Relaxed structures from a DFT study of an O vacancy holding one H in amorphous In-Ga-Zn oxide (In:Ga:Zn = 1:3:6)

They can include metastable forms and reference structures, such as a clean host or a free molecule. Learned potentials proposed many of the starting structures, and made any amorphous part.

A periodic cell (Ga21HIn7O83Zn42, charge -1), relaxed in HSE06:
154
Lattice="12.4726 0 0 0 12.4726 0 0 0 12.4726" pbc="T T T"
Zn 1.876 2.071 0.078
O 12.072 5.69 0.052
O 2.783 5.887 0.132
O 5.988 6.033 0.082
O 5.727 11.493 0.195
Ga 2.533 9.299 0.325
Ga 10.173 6.284 0.424
Zn 9.534 11.941 0.358
O 8.149 0.835 0.488
Ga 8.855 8.941 0.659
O 3.56 0.961 0.754
Zn 12.236 8.894 0.764
O 11.77 10.862 0.804
In 9.438 2.697 1.299
O 7.581 3.71 1.334
O 4.841 3.691 1.489
Zn 12.036 0.447 1.643
O 1.638 3.37 1.558
Zn 3.144 4.718 1.572
Zn 6.603 7.289 1.645
O 8.634 7.26 1.602
Zn 6.947 12.301 1.601
In 12.345 4.649 1.838
O 10.276 5.085 1.826
Zn 2.244 11.535 1.88
Ga 4.403 1.981 2.012
O 1.833 9.499 2.004
O 9.061 10.2 1.977
O 10.274 0.08 2.292
Ga 6.344 4.272 2.541
O 11.408 8.786 2.478
Ga 10.84 10.571 2.467
O 5.98 1.276 2.554
O 5.263 8.451 2.64
O 1.113 0.336 2.736
O 0.675 6.405 2.795
O 6.665 11.081 3.038
H 9.907 2.611 3.125
O 6.343 5.971 3.132
Zn 9.147 6.125 3.103
O 3.486 5.231 3.417
Ga 5.189 10.097 3.37
O 3.557 11.002 3.444
In 1.292 2.24 3.496
O 3.432 1.968 3.612
O 12.239 3.626 3.602
Ga 12.094 7.643 3.644
Zn 4.72 6.913 3.731
Zn 8.128 9.967 3.669
Zn 2.335 9.127 3.783
Zn 1.996 6.131 4.176
O 11.019 10.966 4.223
Ga 6.49 1.75 4.252
O 5.968 3.545 4.284
In 9.736 0.162 4.406
O 8.523 4.87 4.401
O 10.738 6.661 4.421
Zn 3.706 0.172 4.498
Zn 3.987 3.697 4.478
Zn 9.369 3.173 4.625
O 8.019 8.325 4.637
O 8.212 1.598 4.674
O 3.158 7.68 4.73
Zn 11.641 4.957 4.871
O 0.648 8.584 4.911
O 5.54 9.975 5.276
O 8.367 11.231 5.313
O 5.452 0.73 5.375
O 1.133 1.992 5.513
In 6.963 5.354 5.546
Zn 12.009 10.075 5.541
Zn 9.574 7.644 5.62
O 0.802 5.648 5.723
O 5.689 6.988 5.747
Ga 6.638 8.569 5.85
Zn 6.605 11.684 5.803
O 10.628 0.909 6.036
O 10.607 3.835 6.084
O 3.378 4.002 6.223
O 3.125 12.088 6.339
Zn 11.869 2.376 6.35
Zn 1.3 0.369 6.496
Zn 3.921 7.282 6.542
O 10.525 9.101 6.503
Zn 1.001 7.479 6.612
Zn 4.183 10.5 6.706
Ga 1.867 4.699 6.931
O 8.681 6.451 6.945
Zn 8.985 10.331 6.868
O 0.306 11.186 6.923
Zn 4.557 0.715 7.208
O 6.442 4.505 7.313
Zn 9.784 4.938 7.372
O 7.563 9.052 7.378
Zn 4.735 3.734 7.516
O 2.53 6.396 7.517
O 4.301 8.857 7.566
O 5.681 11.614 7.632
Zn 11.19 12.386 7.566
O 0.053 1.299 7.886
O 0.335 8.525 8.056
Ga 11.106 9.27 8.289
O 4.43 2.071 8.407
O 1.131 3.958 8.399
Ga 8.273 7.636 8.367
O 10.086 11.006 8.382
Zn 1.122 10.63 8.545
Zn 6.229 5.263 9.126
O 10.281 4.846 9.16
O 9.835 8.224 9.152
Zn 2.875 5.784 9.399
Ga 4.195 8.826 9.375
Ga 5.975 11.572 9.436
In 1.089 2.016 9.467
O 4.369 4.484 9.502
O 7.061 6.967 9.504
Zn 12.185 4.725 9.643
O 2.533 9.708 9.614
O 1.233 12.253 9.795
Zn 1.005 8.315 9.926
O 7.487 12.416 9.95
Ga 4.334 2.711 10.117
O 1.04 6.253 10.112
O 4.015 7.195 10.079
O 5.591 9.865 10.123
O 12.018 9.857 10.122
Zn 9.232 11.618 10.08
O 4.468 12.364 10.27
O 7.178 4.171 10.413
Ga 9.022 4.335 10.415
Zn 2.838 11.447 10.544
O 12.174 3.027 10.637
O 2.666 2.35 10.791
O 9.286 2.576 10.833
Zn 10.329 9.046 10.82
O 10.597 0.163 11.131
Zn 7.656 1.531 11.126
O 5.616 2.12 11.415
Zn 7.375 6.802 11.393
In 12.471 11.627 11.401
Ga 10.97 2.017 11.611
O 9.059 5.788 11.564
O 9.14 10.326 11.688
Zn 4.361 6.828 11.934
Ga 4.846 0.486 11.968
Ga 1.175 6.36 11.953
O 1.168 8.253 12.037
Ga 5.748 9.775 11.999
Zn 6.442 4.083 12.23
O 2.126 11.058 12.328
O 0.221 1.068 12.42
O 4.212 8.814 12.381
O 10.497 8.095 12.47
O 7.098 8.616 12.458

A periodic cell (Ga21HIn7O83Zn42, charge +1), relaxed in r2SCAN:
154
Lattice="12.4726 0 0 0 12.4726 0 0 0 12.4726" pbc="T T T"
O 10.46 8.155 0.003
Zn 1.829 2.117 0.095
O 2.748 5.877 0.119
O 5.967 5.982 0.073
O 5.691 11.501 0.193
Ga 2.514 9.286 0.289
Zn 9.515 11.984 0.284
O 8.106 0.886 0.403
Ga 10.091 6.365 0.52
Zn 12.245 8.893 0.727
Ga 8.826 8.97 0.668
O 3.458 0.927 0.793
O 11.744 10.879 0.758
O 7.499 3.739 1.355
In 9.213 2.552 1.523
O 4.775 3.691 1.488
Zn 3.11 4.757 1.585
Zn 6.941 12.292 1.565
Zn 12.038 0.365 1.667
O 1.543 3.388 1.651
Zn 6.632 7.271 1.668
O 8.646 7.274 1.674
In 12.307 4.708 1.796
Zn 2.311 11.548 1.833
O 10.257 5.093 1.865
Ga 4.367 1.968 2.009
O 1.811 9.501 1.965
O 9.031 10.217 1.995
O 10.211 0.154 2.187
O 11.418 8.789 2.447
Ga 10.82 10.551 2.427
O 5.952 1.255 2.515
Ga 6.265 4.282 2.562
O 5.305 8.411 2.648
O 1.12 0.285 2.727
O 0.658 6.366 2.802
O 6.663 11.092 3.023
O 6.486 5.96 3.203
Zn 9.04 5.977 3.171
H 11.128 3.086 3.314
O 3.546 5.261 3.407
Ga 5.2 10.075 3.355
O 3.571 10.997 3.402
In 1.279 2.187 3.481
O 3.424 1.958 3.628
O 11.937 3.549 3.64
Ga 12.065 7.627 3.625
Zn 2.343 9.139 3.746
Zn 8.089 9.955 3.688
Zn 4.802 6.899 3.787
Zn 2.045 6.187 4.136
O 8.332 1.739 4.229
Ga 6.522 1.752 4.198
O 11.084 11.058 4.157
O 5.958 3.535 4.296
In 9.744 0.171 4.359
O 10.678 6.691 4.406
Zn 3.77 0.153 4.471
Zn 3.976 3.683 4.472
O 8.669 4.674 4.577
O 3.194 7.715 4.722
O 7.963 8.363 4.714
O 0.643 8.574 4.869
Zn 11.501 5.052 5.004
Zn 9.376 2.978 5.33
O 5.526 9.983 5.275
O 8.365 11.299 5.317
O 5.502 0.777 5.392
O 1.133 2.064 5.496
Zn 11.975 10.04 5.477
In 7.014 5.257 5.607
O 0.808 5.662 5.63
Zn 9.526 7.646 5.63
O 5.702 6.896 5.803
Zn 6.577 11.673 5.824
Ga 6.558 8.548 5.929
O 10.471 1.244 5.98
O 3.477 4.169 6.205
O 3.114 12.085 6.288
Zn 1.277 0.349 6.369
O 10.722 3.98 6.397
Zn 3.911 7.245 6.537
O 10.491 9.119 6.473
Zn 12.058 2.606 6.607
Zn 0.982 7.498 6.569
Zn 4.138 10.493 6.694
O 0.228 11.21 6.827
Ga 1.892 4.752 6.857
Zn 8.922 10.308 6.853
O 8.671 6.441 6.989
Zn 4.497 0.762 7.217
O 6.553 4.204 7.342
Zn 11.102 12.469 7.406
Zn 4.729 3.7 7.537
O 2.503 6.421 7.54
O 4.425 8.835 7.513
O 7.505 9.055 7.451
O 5.628 11.678 7.638
Zn 9.785 5.066 7.658
O 0.079 1.207 7.833
O 0.318 8.543 8.012
O 1.004 3.839 8.126
Ga 11.083 9.316 8.264
O 10.053 11.076 8.304
O 3.916 2.09 8.383
Ga 8.228 7.627 8.406
Zn 1.113 10.659 8.432
O 9.807 8.252 9.14
Zn 6.554 4.885 9.177
In 1.357 1.939 9.264
Ga 4.236 8.834 9.323
O 10.361 4.662 9.368
Zn 3.032 5.81 9.381
Ga 5.981 11.617 9.438
O 4.548 4.449 9.529
O 7.128 6.698 9.497
O 2.547 9.697 9.489
Zn 12.318 4.672 9.576
O 1.276 12.229 9.744
Zn 1.025 8.303 9.848
O 7.479 0.062 9.925
O 1.132 6.176 10.042
Zn 9.193 11.635 10.008
Ga 4.277 2.697 10.134
O 4.07 7.231 10.097
O 5.61 9.893 10.113
O 11.985 9.86 10.07
O 4.453 12.409 10.25
O 12.405 2.934 10.44
O 7.492 3.665 10.536
Zn 2.871 11.383 10.473
Ga 9.247 4.308 10.782
Zn 10.296 9.072 10.809
O 2.642 2.407 10.86
O 10.61 0.193 10.998
Zn 7.492 1.64 11.126
In 0.023 11.577 11.343
Ga 11.27 1.908 11.363
Zn 7.299 6.859 11.392
O 5.502 2.134 11.469
O 8.977 5.889 11.635
O 9.098 10.388 11.654
O 9.852 2.936 11.885
Ga 1.147 6.346 11.89
Ga 4.745 0.466 11.991
Zn 4.343 6.825 11.961
O 1.151 8.252 11.95
Ga 5.729 9.78 11.997
Zn 6.364 4.042 12.258
O 2.113 11.052 12.26
O 4.208 8.805 12.393
O 0.154 1.112 12.454
O 12.016 5.724 12.47
O 7.084 8.607 12.451

A periodic cell (Ga21HIn7O83Zn42, charge +1), relaxed in HSE06:
154
Lattice="12.4726 0 0 0 12.4726 0 0 0 12.4726" pbc="T T T"
O 12.038 5.721 0.001
O 10.457 8.153 0.003
Zn 1.829 2.105 0.083
O 2.749 5.889 0.132
O 5.966 5.996 0.054
O 5.689 11.509 0.188
Ga 2.513 9.3 0.291
Zn 9.511 11.969 0.299
O 8.121 0.874 0.415
Ga 10.096 6.37 0.503
Zn 12.232 8.906 0.727
Ga 8.819 8.962 0.659
O 3.474 0.954 0.778
O 11.74 10.877 0.755
O 7.503 3.735 1.35
In 9.263 2.599 1.506
O 4.776 3.695 1.501
O 1.538 3.392 1.643
Zn 3.112 4.756 1.588
O 8.624 7.269 1.644
Zn 6.935 12.298 1.568
Zn 11.993 0.401 1.661
Zn 6.615 7.271 1.657
In 12.314 4.718 1.794
O 10.29 5.154 1.87
Zn 2.27 11.53 1.86
Ga 4.375 1.975 2.005
O 1.83 9.505 1.973
O 9.031 10.175 1.998
O 10.213 0.036 2.235
Ga 10.811 10.55 2.444
O 5.951 1.26 2.519
O 11.437 8.795 2.455
Ga 6.275 4.28 2.554
O 5.295 8.424 2.646
O 1.093 0.308 2.701
O 0.649 6.35 2.833
O 6.66 11.091 3.027
O 6.445 5.96 3.184
Zn 9.052 6.016 3.16
H 11.145 3.079 3.253
O 3.521 5.256 3.414
Ga 5.199 10.08 3.358
O 3.573 10.997 3.417
In 1.291 2.188 3.454
O 3.423 1.959 3.615
O 11.944 3.532 3.61
Ga 12.062 7.628 3.631
Zn 8.09 9.951 3.686
Zn 4.78 6.903 3.769
Zn 2.338 9.133 3.755
Ga 6.515 1.754 4.196
Zn 2.034 6.18 4.167
O 11.069 11.013 4.191
O 8.307 1.683 4.335
O 5.963 3.534 4.286
In 9.748 0.141 4.375
O 10.687 6.689 4.419
Zn 3.779 0.159 4.473
Zn 3.984 3.688 4.464
O 8.627 4.715 4.551
O 3.189 7.71 4.722
O 7.98 8.342 4.698
O 0.643 8.555 4.883
Zn 11.521 5.037 4.976
Zn 9.323 3.015 5.261
O 5.541 9.973 5.275
O 8.372 11.274 5.322
O 5.51 0.768 5.381
O 1.119 2.042 5.454
Zn 11.99 10.032 5.509
In 6.996 5.279 5.597
Zn 9.535 7.642 5.642
O 0.802 5.627 5.66
O 5.707 6.91 5.796
Zn 6.59 11.672 5.811
Ga 6.586 8.543 5.905
O 10.486 1.169 5.991
O 3.465 4.122 6.203
O 10.697 3.937 6.332
O 3.135 12.098 6.293
Zn 1.308 0.353 6.389
Zn 11.975 2.488 6.469
Zn 3.92 7.276 6.536
O 10.498 9.107 6.491
Zn 0.985 7.483 6.589
Zn 4.173 10.508 6.699
Ga 1.904 4.733 6.872
Zn 8.935 10.299 6.863
O 0.253 11.211 6.851
O 8.69 6.432 6.994
Zn 4.54 0.754 7.209
O 6.555 4.243 7.323
O 7.519 9.032 7.433
Zn 11.139 12.441 7.436
Zn 4.739 3.709 7.534
O 2.515 6.419 7.515
O 4.384 8.854 7.534
Zn 9.8 5.029 7.618
O 5.66 11.669 7.642
O 0.102 1.239 7.817
O 0.308 8.537 8.024
O 1.137 3.893 8.254
Ga 11.078 9.296 8.276
O 10.062 11.06 8.32
O 4.037 2.085 8.383
Ga 8.238 7.615 8.401
Zn 1.081 10.66 8.484
Zn 6.527 4.908 9.169
O 9.802 8.251 9.152
In 1.31 1.968 9.288
O 10.366 4.684 9.342
Ga 4.215 8.848 9.339
Zn 3.008 5.807 9.369
Ga 5.977 11.624 9.445
O 4.535 4.455 9.528
O 7.132 6.71 9.495
O 2.535 9.714 9.52
Zn 12.323 4.69 9.598
O 1.242 12.252 9.771
O 7.476 0.066 9.929
Zn 1.027 8.306 9.861
Zn 9.187 11.639 10.015
Ga 4.284 2.7 10.126
O 1.122 6.214 10.062
O 4.038 7.239 10.091
O 5.598 9.902 10.115
O 11.994 9.868 10.078
O 4.449 12.4 10.26
O 12.373 2.945 10.461
O 7.476 3.695 10.512
Zn 2.846 11.412 10.487
Ga 9.235 4.319 10.737
O 2.645 2.386 10.838
Zn 10.302 9.08 10.813
O 10.613 0.187 11
Zn 7.516 1.647 11.141
Ga 11.241 1.906 11.368
Zn 7.314 6.866 11.39
In 0.012 11.584 11.364
O 5.509 2.138 11.46
O 8.993 5.884 11.621
O 9.101 10.382 11.653
O 9.783 2.907 11.803
Ga 1.158 6.365 11.903
Zn 4.335 6.833 11.947
Ga 4.755 0.479 11.986
O 1.151 8.262 11.976
Ga 5.723 9.79 11.994
Zn 6.39 4.062 12.248
O 2.102 11.061 12.275
O 7.08 8.621 12.436
O 4.202 8.821 12.386
O 0.133 1.126 12.453

A periodic cell (Ga21HIn7O83Zn42, charge +1), relaxed in r2SCAN:
154
Lattice="12.4726 0 0 0 12.4726 0 0 0 12.4726" pbc="T T T"
O 10.478 8.159 0.022
O 7.044 8.602 0.009
Zn 9.613 11.77 0.049
Zn 1.797 2.084 0.117
O 12 5.692 0.071
O 2.731 5.888 0.14
O 5.947 5.997 0.056
O 5.711 11.482 0.229
Ga 2.492 9.326 0.333
O 8.333 0.645 0.531
Ga 10.131 6.366 0.482
Ga 8.804 8.97 0.644
Zn 12.204 8.949 0.74
O 3.481 0.879 0.828
O 11.505 11.012 0.769
O 7.5 3.724 1.296
In 9.458 3.017 1.363
O 4.776 3.666 1.476
Zn 11.938 0.498 1.619
O 1.574 3.369 1.601
Zn 3.1 4.72 1.571
Zn 6.574 7.299 1.639
O 8.624 7.317 1.642
Zn 6.986 12.242 1.597
In 12.279 4.635 1.876
O 10.19 5.13 1.867
Zn 2.285 11.633 1.874
H 9.458 0.607 1.958
Ga 4.379 1.95 2.031
O 1.777 9.6 1.999
O 9.029 10.269 1.955
O 10.21 0.307 2.519
O 5.99 1.25 2.514
Ga 6.272 4.293 2.51
O 11.42 8.805 2.467
Ga 10.793 10.533 2.499
O 5.252 8.456 2.638
O 1.023 0.367 2.669
O 0.655 6.379 2.793
O 6.39 5.985 3.129
O 6.659 11.092 3.076
Zn 9.037 6.165 3.174
O 3.513 5.242 3.401
Ga 5.17 10.103 3.379
O 3.555 11.043 3.439
In 1.224 2.248 3.505
O 3.405 1.953 3.63
O 12.012 3.535 3.625
Ga 12.086 7.635 3.642
Zn 4.742 6.912 3.743
Zn 8.084 9.941 3.663
Zn 2.336 9.159 3.756
Zn 2.024 6.161 4.145
Ga 6.558 1.767 4.192
O 11.076 11.056 4.202
O 5.97 3.544 4.257
O 8.366 1.742 4.358
O 10.716 6.666 4.407
Zn 3.778 0.194 4.513
Zn 3.979 3.678 4.46
O 8.563 4.814 4.455
In 9.749 0.157 4.63
O 3.169 7.715 4.712
O 8.013 8.329 4.665
Zn 11.623 4.975 4.873
O 0.652 8.595 4.879
Zn 9.366 3.186 5.056
O 5.531 9.977 5.292
O 8.348 11.234 5.343
O 5.542 0.794 5.399
O 1.151 2.059 5.535
Zn 12.029 10.077 5.514
In 6.939 5.272 5.577
Zn 9.568 7.615 5.638
O 0.815 5.663 5.682
O 5.689 6.94 5.759
Zn 6.574 11.666 5.833
Ga 6.603 8.547 5.88
O 10.499 1.089 6.238
O 3.46 4.117 6.198
O 10.691 3.934 6.254
O 3.171 12.108 6.337
Zn 11.931 2.451 6.441
Zn 1.356 0.399 6.462
Zn 3.923 7.282 6.533
O 10.546 9.09 6.457
Zn 1.032 7.508 6.573
Zn 4.175 10.509 6.739
Ga 1.912 4.752 6.883
Zn 8.976 10.264 6.851
O 0.313 11.24 6.859
O 8.657 6.416 6.953
Zn 4.579 0.775 7.242
O 6.465 4.301 7.327
O 7.543 9.035 7.411
Zn 9.811 5.028 7.535
O 2.526 6.449 7.525
O 4.406 8.851 7.547
Zn 4.682 3.694 7.574
Zn 11.253 12.424 7.633
O 5.684 11.678 7.67
O 0.139 1.319 7.881
O 0.393 8.592 8.008
Ga 11.134 9.263 8.257
O 10.112 10.986 8.311
O 3.992 2.062 8.435
O 1.326 4.014 8.424
Ga 8.248 7.604 8.373
Zn 1.231 10.606 8.405
Zn 6.402 5.042 9.144
O 9.874 8.143 9.077
In 1.392 2.007 9.331
O 10.363 4.714 9.277
Zn 2.908 5.741 9.389
Ga 4.232 8.797 9.356
O 7.095 6.809 9.499
Ga 5.992 11.608 9.48
O 4.487 4.437 9.569
Zn 12.306 4.715 9.623
O 2.563 9.687 9.561
O 1.294 12.223 9.71
Zn 1.028 8.313 9.9
Zn 9.155 11.548 9.913
O 7.498 0.032 10.001
O 1.049 6.267 10.118
O 4.018 7.172 10.073
O 11.995 9.793 10.127
O 5.607 9.874 10.128
Ga 4.347 2.672 10.182
O 4.473 12.392 10.296
O 7.349 3.876 10.439
O 12.353 2.968 10.48
Zn 2.873 11.408 10.501
Ga 9.132 4.35 10.587
O 10.633 0.121 10.84
Zn 10.31 8.925 10.761
O 2.709 2.333 10.921
Zn 7.703 1.563 11.284
Ga 11.174 1.873 11.272
In 0.044 11.566 11.304
Zn 7.305 6.844 11.397
O 5.623 2.084 11.492
O 9.525 2.732 11.488
O 9.046 10.22 11.507
O 9.012 5.87 11.607
Zn 4.31 6.812 11.935
Ga 4.789 0.462 12.029
Ga 1.116 6.372 11.972
O 1.124 8.275 12.047
Ga 5.702 9.774 12.009
Zn 6.37 4.061 12.194
O 2.035 11.072 12.266
O 0.089 1.093 12.376
O 4.16 8.816 12.37

A periodic cell (Ga21HIn7O83Zn42, charge +1), relaxed in HSE06:
154
Lattice="12.4726 0 0 0 12.4726 0 0 0 12.4726" pbc="T T T"
O 10.489 8.153 0.026
O 7.051 8.619 0.007
Zn 1.806 2.081 0.101
O 12.023 5.694 0.081
O 5.958 6.015 0.064
Zn 9.615 11.746 0.071
O 2.74 5.902 0.157
O 5.706 11.496 0.209
Ga 2.49 9.328 0.328
O 8.33 0.614 0.539
Ga 10.147 6.362 0.474
Ga 8.812 8.96 0.643
O 3.493 0.912 0.799
Zn 12.212 8.943 0.757
O 11.515 11.014 0.784
O 7.51 3.723 1.303
In 9.476 3.026 1.353
O 4.78 3.667 1.485
Zn 11.912 0.534 1.623
O 1.574 3.369 1.59
Zn 3.101 4.714 1.576
Zn 6.582 7.296 1.645
O 8.624 7.314 1.633
Zn 6.962 12.237 1.595
In 12.292 4.642 1.876
O 10.214 5.147 1.864
Zn 2.245 11.605 1.889
H 9.449 0.601 1.955
Ga 4.38 1.954 2.025
O 1.78 9.582 1.996
O 9.047 10.252 1.955
O 10.19 0.295 2.521
O 5.983 1.249 2.514
Ga 6.274 4.289 2.506
O 11.432 8.807 2.483
Ga 10.802 10.53 2.505
O 1.014 0.381 2.646
O 5.252 8.448 2.645
O 0.654 6.376 2.807
O 6.385 5.973 3.137
O 6.65 11.072 3.066
Zn 9.062 6.16 3.166
O 3.507 5.238 3.408
Ga 5.167 10.09 3.382
O 3.553 11.028 3.443
In 1.229 2.244 3.492
O 3.402 1.95 3.618
O 12.048 3.549 3.613
Zn 4.734 6.906 3.739
Ga 12.088 7.63 3.65
Zn 8.088 9.945 3.658
Zn 2.328 9.156 3.763
Ga 6.56 1.766 4.182
O 5.971 3.537 4.25
Zn 2.023 6.158 4.157
O 11.087 11.07 4.198
O 8.36 1.731 4.375
O 10.725 6.662 4.415
Zn 3.781 0.191 4.507
Zn 3.982 3.676 4.46
O 8.559 4.825 4.464
In 9.751 0.156 4.626
O 3.164 7.712 4.717
O 8.024 8.328 4.656
Zn 11.641 4.969 4.878
O 0.65 8.591 4.886
Zn 9.346 3.19 5.055
O 5.542 9.967 5.29
O 8.36 11.234 5.333
O 5.555 0.782 5.379
O 1.12 2.003 5.5
Zn 12.028 10.079 5.515
In 6.931 5.288 5.551
Zn 9.57 7.61 5.639
O 0.821 5.663 5.698
O 5.695 6.948 5.754
Zn 6.584 11.658 5.82
Ga 6.622 8.542 5.864
O 10.485 1.071 6.238
O 10.692 3.918 6.239
O 3.432 4.072 6.201
O 3.184 12.113 6.331
Zn 11.928 2.423 6.432
Zn 1.361 0.376 6.468
Zn 3.927 7.301 6.532
O 10.546 9.09 6.452
Zn 1.027 7.5 6.587
Zn 4.199 10.515 6.738
Zn 8.978 10.262 6.848
Ga 1.913 4.748 6.899
O 0.309 11.22 6.88
O 8.676 6.424 6.964
Zn 4.606 0.763 7.223
O 6.467 4.35 7.304
O 7.55 9.027 7.396
Zn 9.814 5.013 7.52
O 2.542 6.433 7.528
Zn 4.698 3.71 7.556
O 4.365 8.861 7.563
Zn 11.249 12.413 7.624
O 5.703 11.666 7.667
O 0.148 1.298 7.878
O 0.37 8.567 8.026
Ga 11.123 9.254 8.246
O 10.11 10.974 8.314
O 4.115 2.067 8.422
O 1.254 3.985 8.389
Ga 8.256 7.61 8.373
Zn 1.169 10.612 8.472
Zn 6.381 5.087 9.127
O 9.873 8.156 9.085
O 10.347 4.731 9.272
In 1.326 2.017 9.355
Zn 2.928 5.773 9.4
Ga 4.219 8.817 9.368
O 7.096 6.843 9.502
Ga 5.983 11.61 9.478
O 4.469 4.453 9.552
Zn 12.29 4.719 9.62
O 2.55 9.696 9.582
O 1.27 12.24 9.747
Zn 1.029 8.309 9.909
Zn 9.161 11.537 9.922
O 7.497 0.012 9.995
O 1.062 6.256 10.127
O 4.019 7.201 10.096
O 12.014 9.818 10.129
O 5.597 9.884 10.132
Ga 4.351 2.685 10.159
O 4.464 12.385 10.293
O 7.326 3.949 10.424
O 12.307 2.97 10.49
Zn 2.854 11.42 10.514
Ga 9.115 4.352 10.57
Zn 10.34 8.933 10.766
O 10.626 0.114 10.863
O 2.698 2.345 10.879
Zn 7.713 1.516 11.296
Ga 11.139 1.872 11.293
In 0.034 11.58 11.331
O 9.476 2.712 11.432
Zn 7.321 6.846 11.399
O 5.628 2.091 11.468
O 9.063 10.207 11.511
O 9.028 5.862 11.61
Ga 4.794 0.48 12.009
Ga 1.132 6.372 11.976
Zn 4.316 6.833 11.956
Ga 5.707 9.783 12.008
O 1.127 8.271 12.052
Zn 6.399 4.08 12.19
O 2.024 11.072 12.282
O 0.078 1.103 12.373
O 4.165 8.839 12.389

A periodic cell (Ga21HIn7O83Zn42, charge +1), relaxed in r2SCAN:
154
Lattice="12.4726 0 0 0 12.4726 0 0 0 12.4726" pbc="T T T"
O 11.918 5.692 0.014
Zn 1.826 2.007 0.101
O 2.641 5.887 0.065
O 5.657 11.393 0.092
Zn 9.569 11.883 0.099
O 8.116 0.731 0.25
Ga 2.432 9.307 0.23
Ga 10.052 6.354 0.501
Ga 8.758 9.046 0.559
Zn 5.978 4.453 0.691
Zn 12.158 8.829 0.662
O 11.506 11.011 0.736
O 3.454 0.677 0.826
O 4.409 3.445 0.997
In 9.02 2.332 1.326
Zn 6.864 12.225 1.435
O 1.426 3.334 1.477
Zn 2.974 4.65 1.459
Zn 6.523 7.349 1.489
O 7.539 3.652 1.609
O 8.537 7.449 1.625
Zn 11.988 0.4 1.654
In 12.181 4.662 1.831
Zn 2.331 11.612 1.807
Ga 4.398 1.897 1.903
O 1.768 9.603 1.912
O 9.047 10.377 1.869
O 10.162 5.265 1.973
O 10.213 0.901 2.24
O 11.373 8.684 2.404
Ga 10.828 10.405 2.381
O 6.028 1.267 2.451
O 6.036 5.752 2.536
O 5.251 8.396 2.586
O 1.089 0.332 2.667
O 0.657 6.391 2.696
O 6.65 11.048 2.913
Ga 7.131 4.47 3.183
Zn 9.159 6.523 3.219
O 3.402 5.104 3.288
Ga 5.182 10.051 3.29
In 1.274 2.275 3.386
O 3.566 10.972 3.406
O 3.464 1.942 3.532
O 12.036 3.521 3.548
Zn 4.706 6.748 3.563
Ga 12.136 7.602 3.626
Zn 8.099 9.983 3.595
Zn 2.375 9.128 3.66
O 11.091 11.196 3.966
Zn 1.99 6.078 4.066
Ga 6.516 1.762 4.168
In 9.741 0.299 4.269
O 8.338 1.888 4.32
Zn 3.751 0.178 4.426
O 6.043 3.552 4.435
Zn 4.069 3.676 4.386
O 8.33 5.138 4.377
O 10.754 6.708 4.46
O 3.18 7.626 4.562
O 8.117 8.321 4.552
Zn 11.507 4.915 4.799
O 0.661 8.66 4.8
O 5.61 9.931 5.18
O 8.392 11.331 5.188
O 5.513 0.753 5.338
Zn 11.951 10.129 5.345
O 1.243 2.028 5.409
O 0.754 5.675 5.583
O 5.756 6.83 5.6
Zn 9.59 7.598 5.727
Ga 6.64 8.458 5.721
Zn 6.591 11.65 5.74
Zn 9.204 2.673 5.939
O 10.449 1.119 6.031
In 7.075 5.209 6.029
O 3.429 4.131 6.107
O 3.156 12.045 6.245
Zn 1.352 0.352 6.309
Zn 12.048 2.483 6.257
O 10.815 3.923 6.262
Zn 3.953 7.195 6.366
O 10.511 9.178 6.363
Zn 1.005 7.526 6.489
Zn 4.194 10.45 6.593
Zn 8.924 10.325 6.741
O 0.239 11.257 6.7
Ga 1.871 4.784 6.765
O 8.743 6.314 6.99
H 8.412 3.436 7.131
Zn 4.508 0.734 7.21
O 7.581 8.939 7.265
O 2.5 6.48 7.399
O 4.421 8.778 7.379
O 5.652 11.63 7.54
Zn 11.217 12.463 7.48
Zn 4.455 3.706 7.634
O 6.249 4.25 7.56
O 0.135 1.318 7.71
Zn 9.685 4.66 7.655
O 0.305 8.607 7.908
Ga 11.065 9.328 8.186
Zn 1.158 10.568 8.235
O 10.062 11.064 8.221
Ga 8.227 7.539 8.341
O 3.811 1.995 8.409
O 1.444 4.046 8.381
O 9.799 8.222 9.02
In 1.445 1.92 9.166
Ga 4.169 8.709 9.176
Zn 2.813 5.664 9.28
Ga 5.947 11.472 9.346
Zn 6.46 4.744 9.426
O 10.376 4.662 9.394
O 7.118 6.618 9.415
O 2.501 9.602 9.361
Zn 12.314 4.652 9.536
O 1.184 12.149 9.557
O 4.44 4.358 9.658
Zn 0.965 8.282 9.783
O 7.433 12.41 9.821
O 3.914 7.11 9.923
Zn 9.156 11.593 9.888
O 0.97 6.254 10.029
O 5.593 9.724 9.967
O 11.924 9.797 10.045
O 4.396 12.18 10.145
Ga 4.247 2.617 10.211
O 12.41 2.87 10.303
Zn 2.757 11.297 10.326
O 7.669 3.451 10.37
Zn 10.263 8.955 10.715
Ga 9.27 4.234 10.802
O 10.575 0.197 10.87
Zn 7.377 1.584 10.93
O 2.646 2.083 10.877
In 12.463 11.552 11.232
Ga 11.312 1.882 11.294
Zn 7.323 6.867 11.28
O 5.482 1.857 11.357
O 9.069 10.312 11.502
O 8.916 5.807 11.668
Zn 4.182 6.783 11.783
Ga 4.626 0.3 11.883
Ga 1.03 6.344 11.881
O 1.063 8.253 11.944
Ga 5.638 9.703 11.851
O 10.046 2.996 12.053
O 1.968 11.02 12.112
O 5.885 6.124 12.309
O 7.048 8.624 12.327
O 4.095 8.779 12.257
O 0.123 1.022 12.375
O 10.398 8.147 12.433
